Relaxed structures from a DFT study of CF2 adsorbed on Mo(110), with half a layer of O in threefold hollows (2×1)

They can include metastable forms and reference structures, such as a clean host or a free molecule. Learned potentials proposed many of the starting structures, and made any amorphous part.

A slab (CF2Mo64O8), relaxed in r2SCAN+rVV10 with the first 32 atoms held:
75
Lattice="10.8912 0 0 -3.6304 10.2683 0 0 0 25" pbc="T T F"
Mo 0.908 1.284 5
Mo 3.63 1.284 5
Mo 6.353 1.284 5
Mo 9.076 1.284 5
Mo 0 3.851 5
Mo 2.723 3.851 5
Mo 5.446 3.851 5
Mo 8.168 3.851 5
Mo -0.908 6.418 5
Mo 1.815 6.418 5
Mo 4.538 6.418 5
Mo 7.261 6.418 5
Mo -1.815 8.985 5
Mo 0.908 8.985 5
Mo 3.63 8.985 5
Mo 6.353 8.985 5
Mo 0 0 7.223
Mo 2.723 0 7.223
Mo 5.446 0 7.223
Mo 8.168 0 7.223
Mo -0.908 2.567 7.223
Mo 1.815 2.567 7.223
Mo 4.538 2.567 7.223
Mo 7.261 2.567 7.223
Mo -1.815 5.134 7.223
Mo 0.908 5.134 7.223
Mo 3.63 5.134 7.223
Mo 6.353 5.134 7.223
Mo -2.723 7.701 7.223
Mo 0 7.701 7.223
Mo 2.723 7.701 7.223
Mo 5.446 7.701 7.223
Mo 3.612 1.296 9.43
Mo 9.052 1.291 9.421
Mo -0.028 3.842 9.447
Mo 2.695 3.861 9.443
Mo 8.146 3.86 9.416
Mo 7.247 6.432 9.424
Mo 0.893 8.993 9.431
Mo 6.334 9.003 9.425
Mo 0.901 1.287 9.481
Mo 6.346 1.287 9.48
Mo 5.434 3.862 9.481
Mo -0.91 6.418 9.478
Mo 1.81 6.42 9.457
Mo 4.534 6.428 9.501
Mo -1.817 8.991 9.478
Mo 3.624 8.994 9.482
Mo 5.348 0.068 11.63
Mo 10.792 0.078 11.63
Mo 4.439 2.647 11.628
Mo 9.883 2.677 11.598
Mo 8.983 5.21 11.627
Mo 8.054 7.794 11.614
Mo 1.832 2.541 11.703
Mo 7.281 2.541 11.687
Mo 0.898 5.103 11.735
Mo 6.373 5.114 11.684
Mo -0.006 7.688 11.689
Mo 5.474 7.679 11.688
Mo 2.604 7.779 11.66
Mo -0.881 10.246 11.695
Mo 4.564 10.243 11.688
Mo 3.56 5.2 11.752
O 1.298 0.905 12.802
O 6.745 0.916 12.798
O 0.382 3.413 12.832
O 5.855 3.486 12.805
O -0.567 6.08 12.815
O -1.428 8.633 12.799
O 4.08 8.649 12.808
O 5.039 6.079 12.852
C 2.237 5.617 13.34
F 2.065 6.948 13.85
F 2.39 4.88 14.449

A slab (CF2Mo64O8), relaxed in r2SCAN+rVV10 with the first 32 atoms held:
75
Lattice="10.8912 0 0 -3.6304 10.2683 0 0 0 25" pbc="T T F"
Mo 0.908 1.284 5
Mo 3.63 1.284 5
Mo 6.353 1.284 5
Mo 9.076 1.284 5
Mo 0 3.851 5
Mo 2.723 3.851 5
Mo 5.446 3.851 5
Mo 8.168 3.851 5
Mo -0.908 6.418 5
Mo 1.815 6.418 5
Mo 4.538 6.418 5
Mo 7.261 6.418 5
Mo -1.815 8.985 5
Mo 0.908 8.985 5
Mo 3.63 8.985 5
Mo 6.353 8.985 5
Mo 0 0 7.223
Mo 2.723 0 7.223
Mo 5.446 0 7.223
Mo 8.168 0 7.223
Mo -0.908 2.567 7.223
Mo 1.815 2.567 7.223
Mo 4.538 2.567 7.223
Mo 7.261 2.567 7.223
Mo -1.815 5.134 7.223
Mo 0.908 5.134 7.223
Mo 3.63 5.134 7.223
Mo 6.353 5.134 7.223
Mo -2.723 7.701 7.223
Mo 0 7.701 7.223
Mo 2.723 7.701 7.223
Mo 5.446 7.701 7.223
Mo 3.607 1.287 9.412
Mo 9.058 1.295 9.445
Mo 2.705 3.863 9.421
Mo 8.157 3.865 9.446
Mo 1.798 6.433 9.42
Mo 7.26 6.423 9.447
Mo 0.895 9.014 9.417
Mo 6.333 8.998 9.429
Mo 0.887 1.29 9.49
Mo 6.354 1.29 9.479
Mo -0.016 3.87 9.496
Mo 5.438 3.856 9.474
Mo -0.893 6.44 9.462
Mo 4.532 6.423 9.48
Mo -1.824 8.991 9.481
Mo 3.625 8.993 9.483
Mo 5.324 0.071 11.618
Mo 10.783 0.073 11.638
Mo 4.406 2.627 11.605
Mo 3.516 5.224 11.621
Mo 2.621 7.778 11.62
Mo 8.055 7.783 11.634
Mo 1.846 2.526 11.683
Mo 7.235 2.533 11.694
Mo 9.907 2.679 11.677
Mo 0.92 5.12 11.684
Mo 6.347 5.098 11.705
Mo 0.01 7.661 11.664
Mo 5.464 7.671 11.693
Mo -0.893 10.232 11.692
Mo 4.559 10.247 11.701
Mo 8.902 5.099 11.795
O 1.296 0.905 12.809
O 6.727 0.889 12.802
O 0.497 3.476 12.827
O 5.76 3.468 12.788
O -0.416 6.105 12.823
O 4.927 6.057 12.812
O -1.42 8.608 12.797
O 4.021 8.62 12.801
C 8.781 4.192 13.651
F 7.984 3.192 14.12
F -1.387 4.539 14.69

A slab (CF2Mo64O8), relaxed in rev-vdW-DF2 with the first 32 atoms held:
75
Lattice="10.9054 0 0 -3.6351 10.2817 0 0 0 25.0325" pbc="T T F"
Mo 0.909 1.286 5.006
Mo 3.635 1.286 5.006
Mo 6.361 1.286 5.006
Mo 9.088 1.286 5.006
Mo 0 3.856 5.006
Mo 2.727 3.856 5.006
Mo 5.453 3.856 5.006
Mo 8.179 3.856 5.006
Mo -0.909 6.426 5.006
Mo 1.817 6.426 5.006
Mo 4.544 6.426 5.006
Mo 7.27 6.426 5.006
Mo -1.817 8.997 5.006
Mo 0.909 8.997 5.006
Mo 3.635 8.997 5.006
Mo 6.361 8.997 5.006
Mo 0 0 7.232
Mo 2.727 0 7.232
Mo 5.453 0 7.232
Mo 8.179 0 7.232
Mo -0.909 2.57 7.232
Mo 1.817 2.57 7.232
Mo 4.544 2.57 7.232
Mo 7.27 2.57 7.232
Mo -1.817 5.141 7.232
Mo 0.909 5.141 7.232
Mo 3.635 5.141 7.232
Mo 6.361 5.141 7.232
Mo -2.727 7.711 7.232
Mo 0 7.711 7.232
Mo 2.727 7.711 7.232
Mo 5.453 7.711 7.232
Mo 3.616 1.3 9.442
Mo 9.062 1.294 9.432
Mo 8.155 3.867 9.427
Mo 7.254 6.441 9.434
Mo 0.893 9.006 9.442
Mo 6.341 9.016 9.435
Mo 0.901 1.291 9.493
Mo 6.353 1.29 9.493
Mo -0.028 3.849 9.459
Mo 2.696 3.868 9.455
Mo 5.439 3.869 9.494
Mo -0.912 6.426 9.49
Mo 1.813 6.429 9.47
Mo 4.54 6.437 9.511
Mo -1.821 9.004 9.491
Mo 3.626 9.005 9.494
Mo 5.35 0.075 11.644
Mo 10.801 0.086 11.643
Mo 4.44 2.66 11.646
Mo 9.891 2.684 11.613
Mo 8.989 5.225 11.64
Mo 8.06 7.811 11.629
Mo 1.825 2.55 11.714
Mo 7.282 2.551 11.696
Mo 6.374 5.127 11.694
Mo -0.015 7.701 11.699
Mo 5.472 7.696 11.697
Mo 2.605 7.798 11.676
Mo -0.891 10.265 11.705
Mo 4.561 10.264 11.696
Mo 0.892 5.117 11.75
Mo 3.564 5.211 11.765
O 1.302 0.911 12.826
O 6.757 0.922 12.822
O 5.87 3.494 12.83
O -0.566 6.089 12.84
O -1.428 8.647 12.823
O 4.087 8.665 12.831
O 0.379 3.423 12.855
O 5.046 6.091 12.875
C 2.236 5.612 13.369
F 2.074 6.95 13.89
F 2.379 4.86 14.48

A slab (CF2Mo64O8), relaxed in vdW-DF2 with the first 32 atoms held:
75
Lattice="11.1831 0 0 -3.7277 10.5435 0 0 0 25.67" pbc="T T F"
Mo 0.932 1.318 5.134
Mo 3.727 1.318 5.134
Mo 6.523 1.318 5.134
Mo 9.319 1.318 5.134
Mo 0 3.954 5.134
Mo 2.796 3.954 5.134
Mo 5.592 3.954 5.134
Mo 8.387 3.954 5.134
Mo -0.932 6.59 5.134
Mo 1.864 6.59 5.134
Mo 4.66 6.59 5.134
Mo 7.456 6.59 5.134
Mo -1.864 9.226 5.134
Mo 0.932 9.226 5.134
Mo 3.727 9.226 5.134
Mo 6.523 9.226 5.134
Mo 0 0 7.417
Mo 2.796 0 7.417
Mo 5.592 0 7.417
Mo 8.387 0 7.417
Mo -0.932 2.636 7.417
Mo 1.864 2.636 7.417
Mo 4.66 2.636 7.417
Mo 7.456 2.636 7.417
Mo -1.864 5.272 7.417
Mo 0.932 5.272 7.417
Mo 3.727 5.272 7.417
Mo 6.523 5.272 7.417
Mo -2.796 7.907 7.417
Mo 0 7.907 7.417
Mo 2.796 7.907 7.417
Mo 5.592 7.907 7.417
Mo 0.928 1.321 9.736
Mo 3.711 1.333 9.686
Mo 6.519 1.321 9.737
Mo 9.294 1.327 9.67
Mo -0.028 3.946 9.7
Mo 2.764 3.967 9.695
Mo 5.579 3.969 9.736
Mo 8.361 3.966 9.665
Mo -0.931 6.587 9.733
Mo 1.864 6.59 9.722
Mo 7.44 6.606 9.675
Mo -1.864 9.233 9.732
Mo 0.914 9.234 9.679
Mo 3.721 9.236 9.734
Mo 6.501 9.247 9.674
Mo 4.66 6.602 9.757
Mo 5.479 0.054 11.949
Mo 11.064 0.082 11.939
Mo 4.534 2.74 11.942
Mo 10.127 2.758 11.906
Mo 9.212 5.352 11.936
Mo 8.248 8.011 11.924
Mo 1.884 2.6 12.015
Mo 7.485 2.602 11.997
Mo 6.558 5.245 11.995
Mo 0 7.883 12
Mo 5.63 7.875 11.998
Mo 2.645 8.018 11.975
Mo -0.89 10.515 12.01
Mo 4.705 10.517 11.998
Mo 0.941 5.239 12.069
Mo 3.646 5.306 12.087
O 1.332 0.918 13.121
O 6.919 0.932 13.115
O 6.028 3.569 13.127
O -0.588 6.233 13.14
O -1.466 8.855 13.117
O 4.203 8.881 13.123
O 0.379 3.489 13.152
O 5.18 6.235 13.174
C 2.315 5.689 13.726
F 2.195 7.082 14.233
F 2.41 4.949 14.871

A slab (Mo64O8), relaxed in rev-vdW-DF2 with the first 32 atoms held:
72
Lattice="10.9054 0 0 -3.6351 10.2817 0 0 0 25.0325" pbc="T T F"
Mo 0.909 1.286 5.006
Mo 3.635 1.286 5.006
Mo 6.361 1.286 5.006
Mo 9.088 1.286 5.006
Mo 0 3.856 5.006
Mo 2.727 3.856 5.006
Mo 5.453 3.856 5.006
Mo 8.179 3.856 5.006
Mo -0.909 6.426 5.006
Mo 1.817 6.426 5.006
Mo 4.544 6.426 5.006
Mo 7.27 6.426 5.006
Mo -1.817 8.997 5.006
Mo 0.909 8.997 5.006
Mo 3.635 8.997 5.006
Mo 6.361 8.997 5.006
Mo 0 0 7.232
Mo 2.727 0 7.232
Mo 5.453 0 7.232
Mo 8.179 0 7.232
Mo -0.909 2.57 7.232
Mo 1.817 2.57 7.232
Mo 4.544 2.57 7.232
Mo 7.27 2.57 7.232
Mo -1.817 5.141 7.232
Mo 0.909 5.141 7.232
Mo 3.635 5.141 7.232
Mo 6.361 5.141 7.232
Mo -2.727 7.711 7.232
Mo 0 7.711 7.232
Mo 2.727 7.711 7.232
Mo 5.453 7.711 7.232
Mo 3.614 1.302 9.441
Mo 9.067 1.302 9.441
Mo 2.705 3.872 9.441
Mo 8.158 3.872 9.441
Mo 1.796 6.443 9.441
Mo 7.249 6.443 9.441
Mo 0.888 9.013 9.441
Mo 6.34 9.013 9.441
Mo 0.901 1.294 9.497
Mo 6.354 1.294 9.497
Mo -0.008 3.865 9.497
Mo 5.445 3.865 9.497
Mo -0.917 6.435 9.497
Mo 4.536 6.435 9.497
Mo -1.825 9.006 9.497
Mo 3.627 9.006 9.497
Mo 5.338 0.09 11.646
Mo 10.791 0.09 11.646
Mo 4.429 2.66 11.646
Mo 9.882 2.66 11.646
Mo 3.52 5.231 11.646
Mo 8.973 5.231 11.646
Mo 2.611 7.801 11.646
Mo 8.064 7.801 11.646
Mo 1.827 2.552 11.708
Mo 7.279 2.552 11.708
Mo 0.918 5.122 11.708
Mo 6.37 5.122 11.708
Mo 0.009 7.693 11.708
Mo 5.462 7.693 11.708
Mo -0.9 10.263 11.708
Mo 4.553 10.263 11.708
O 1.307 0.923 12.834
O 6.759 0.923 12.834
O 0.398 3.494 12.834
O 5.851 3.494 12.834
O -0.511 6.064 12.834
O 4.942 6.064 12.834
O -1.42 8.635 12.834
O 4.033 8.634 12.834

A slab (Mo64O8), relaxed in vdW-DF2 with the first 32 atoms held:
72
Lattice="11.1831 0 0 -3.7277 10.5435 0 0 0 25.67" pbc="T T F"
Mo 0.932 1.318 5.134
Mo 3.727 1.318 5.134
Mo 6.523 1.318 5.134
Mo 9.319 1.318 5.134
Mo 0 3.954 5.134
Mo 2.796 3.954 5.134
Mo 5.592 3.954 5.134
Mo 8.387 3.954 5.134
Mo -0.932 6.59 5.134
Mo 1.864 6.59 5.134
Mo 4.66 6.59 5.134
Mo 7.456 6.59 5.134
Mo -1.864 9.226 5.134
Mo 0.932 9.226 5.134
Mo 3.727 9.226 5.134
Mo 6.523 9.226 5.134
Mo 0 0 7.417
Mo 2.796 0 7.417
Mo 5.592 0 7.417
Mo 8.387 0 7.417
Mo -0.932 2.636 7.417
Mo 1.864 2.636 7.417
Mo 4.66 2.636 7.417
Mo 7.456 2.636 7.417
Mo -1.864 5.272 7.417
Mo 0.932 5.272 7.417
Mo 3.727 5.272 7.417
Mo 6.523 5.272 7.417
Mo -2.796 7.907 7.417
Mo 0 7.907 7.417
Mo 2.796 7.907 7.417
Mo 5.592 7.907 7.417
Mo 0.929 1.327 9.739
Mo 3.707 1.335 9.683
Mo 6.52 1.327 9.74
Mo 9.299 1.335 9.683
Mo -0.003 3.962 9.74
Mo 2.775 3.97 9.683
Mo 5.588 3.962 9.74
Mo 8.367 3.97 9.683
Mo -0.935 6.598 9.74
Mo 1.843 6.606 9.683
Mo 4.656 6.598 9.74
Mo 7.435 6.606 9.683
Mo -1.867 9.234 9.739
Mo 0.911 9.242 9.683
Mo 3.724 9.234 9.74
Mo 6.503 9.242 9.683
Mo 5.462 0.087 11.945
Mo 11.053 0.087 11.945
Mo 4.53 2.723 11.945
Mo 10.121 2.723 11.945
Mo 3.598 5.359 11.945
Mo 9.19 5.359 11.945
Mo 2.666 7.995 11.945
Mo 8.258 7.995 11.945
Mo 1.896 2.6 12.012
Mo 7.488 2.6 12.012
Mo 0.964 5.236 12.012
Mo 6.556 5.236 12.012
Mo 0.032 7.872 12.012
Mo 5.624 7.872 12.012
Mo -0.9 10.508 12.012
Mo 4.692 10.508 12.012
O 1.341 0.931 13.131
O 6.933 0.931 13.131
O 0.409 3.567 13.131
O 6.001 3.567 13.131
O -0.523 6.202 13.131
O 5.069 6.202 13.131
O -1.455 8.838 13.131
O 4.137 8.838 13.131
